Relaxed structures: monolayer PtTe2 on Sc(0001)

The learned potential PET-MAD placed the sheet on the contact. DFT then relaxed the sheet and the contact's outer planes.

The sheet on a slab of the contact (Pt9Sc52Te18), relaxed in r2SCAN+rVV10:
79
Lattice="11.8758 0 0 -5.9379 10.2847 0 0 0 27.1087" pbc="T T F"
Sc 5.024 0.264 7.005
Sc 8.222 1.055 7.005
Sc -0.457 1.846 7.005
Sc 2.741 2.637 7.005
Sc 5.938 3.428 7.005
Sc 9.135 4.219 7.005
Sc 0.457 5.011 7.005
Sc 3.654 5.802 7.005
Sc 6.851 6.593 7.005
Sc -1.827 7.384 7.005
Sc 1.37 8.175 7.005
Sc 4.568 8.966 7.005
Sc -4.111 9.757 7.005
Sc 0 0 9.553
Sc 3.197 0.791 9.553
Sc 6.395 1.582 9.553
Sc 9.592 2.373 9.553
Sc 0.913 3.164 9.553
Sc 4.111 3.956 9.553
Sc 7.308 4.747 9.553
Sc -1.37 5.538 9.553
Sc 1.827 6.329 9.553
Sc 5.024 7.12 9.553
Sc -3.654 7.911 9.553
Sc -0.457 8.703 9.553
Sc 2.741 9.494 9.553
Sc 5.024 0.264 12.163
Sc 8.222 1.055 12.163
Sc -0.457 1.846 12.163
Sc 2.741 2.637 12.163
Sc 5.938 3.428 12.163
Sc 9.135 4.219 12.163
Sc 0.457 5.011 12.163
Sc 3.654 5.802 12.163
Sc 6.851 6.593 12.163
Sc -1.827 7.384 12.163
Sc 1.37 8.175 12.163
Sc 4.568 8.966 12.163
Sc -4.111 9.757 12.163
Sc 4.116 3.953 14.493
Sc 6.527 1.648 14.608
Sc 0.908 3.018 14.604
Sc 4.901 7.195 14.597
Sc 0.026 0.037 14.709
Sc 3.431 0.834 14.746
Sc 9.546 2.389 14.706
Sc 7.164 4.925 14.721
Sc 1.747 6.101 14.742
Sc 2.749 9.442 14.71
Sc -1.486 5.439 15.031
Sc -3.701 8.063 15.041
Sc -0.316 8.653 15.044
Te 10.022 0.529 17.03
Te 1.955 0.405 17.06
Te 5.891 0.543 17.095
Te 8.219 3.882 17.064
Te 0.224 4.09 17.094
Te 6.137 7.232 17.099
Te 2.079 7.58 17.065
Te -1.847 7.38 17.163
Te 4.076 3.958 17.282
Pt 0.106 1.657 18.591
Pt 8.059 1.659 18.592
Pt 4.088 8.552 18.593
Pt 3.97 1.665 18.682
Pt 6.12 5.006 18.683
Pt -1.763 5.094 18.652
Pt 2.154 5.196 18.687
Pt -3.873 8.446 18.653
Pt 0.082 8.604 18.655
Te 6.076 2.704 20.033
Te 1.997 2.849 20.037
Te 10.081 2.803 20.024
Te 4.171 6.315 20.036
Te 6.034 9.62 20.025
Te 2.081 9.727 20.025
Te 8.111 6.121 20.066
Te 0.191 6.355 20.069
Te -1.984 9.667 20.067

The sheet on a slab of the contact (Pt9Sc65Te18), relaxed in r2SCAN+rVV10:
92
Lattice="11.8758 0 0 -5.9379 10.2847 0 0 0 29.7707" pbc="T T F"
Sc 0 0 7.028
Sc 3.197 0.791 7.028
Sc 6.395 1.582 7.028
Sc 9.592 2.373 7.028
Sc 0.913 3.164 7.028
Sc 4.111 3.956 7.028
Sc 7.308 4.747 7.028
Sc -1.37 5.538 7.028
Sc 1.827 6.329 7.028
Sc 5.024 7.12 7.028
Sc -3.654 7.911 7.028
Sc -0.457 8.703 7.028
Sc 2.741 9.494 7.028
Sc 5.024 0.264 9.574
Sc 8.222 1.055 9.574
Sc -0.457 1.846 9.574
Sc 2.741 2.637 9.574
Sc 5.938 3.428 9.574
Sc 9.135 4.219 9.574
Sc 0.457 5.011 9.574
Sc 3.654 5.802 9.574
Sc 6.851 6.593 9.574
Sc -1.827 7.384 9.574
Sc 1.37 8.175 9.574
Sc 4.568 8.966 9.574
Sc -4.111 9.757 9.574
Sc 0 0 12.2
Sc 3.197 0.791 12.2
Sc 6.395 1.582 12.2
Sc 9.592 2.373 12.2
Sc 0.913 3.164 12.2
Sc 4.111 3.956 12.2
Sc 7.308 4.747 12.2
Sc -1.37 5.538 12.2
Sc 1.827 6.329 12.2
Sc 5.024 7.12 12.2
Sc -3.654 7.911 12.2
Sc -0.457 8.703 12.2
Sc 2.741 9.494 12.2
Sc 5.024 0.264 14.788
Sc 8.222 1.055 14.788
Sc -0.457 1.846 14.788
Sc 2.741 2.637 14.788
Sc 5.938 3.428 14.788
Sc 9.135 4.219 14.788
Sc 0.457 5.011 14.788
Sc 3.654 5.802 14.788
Sc 6.851 6.593 14.788
Sc -1.827 7.384 14.788
Sc 1.37 8.175 14.788
Sc 4.568 8.966 14.788
Sc -4.111 9.757 14.788
Sc -1.44 5.582 17.126
Sc 9.757 2.406 17.23
Sc 0.959 3.263 17.205
Sc 7.279 4.602 17.204
Sc 3.206 0.786 17.326
Sc 6.496 1.562 17.292
Sc -3.749 7.777 17.281
Sc -0.579 8.802 17.333
Sc 4.055 3.899 17.381
Sc 0.148 0.004 17.514
Sc 1.588 6.494 17.609
Sc 4.976 6.944 17.716
Sc 2.854 9.614 17.667
Te 0.905 2.032 19.717
Te 4.938 2.039 19.659
Te 8.722 1.97 19.746
Te 3.132 5.442 19.712
Te 6.979 5.661 19.739
Te 0.986 8.759 19.711
Te -2.985 9.009 19.671
Te -0.908 5.407 19.839
Te 4.876 8.963 19.773
Pt 3.008 3.154 21.217
Pt 6.882 3.213 21.248
Pt -1.031 10.027 21.224
Pt -1.053 3.163 21.303
Pt 1.059 6.512 21.287
Pt -2.909 6.688 21.255
Pt 5.006 6.676 21.288
Pt 2.865 10.009 21.284
Pt -4.991 10.116 21.267
Te 2.951 0.92 22.649
Te 8.843 4.381 22.631
Te 6.815 0.872 22.666
Te 10.735 0.908 22.692
Te 1.051 4.203 22.673
Te 4.988 4.38 22.662
Te -0.909 7.737 22.655
Te 2.987 7.713 22.698
Te 6.996 7.88 22.676
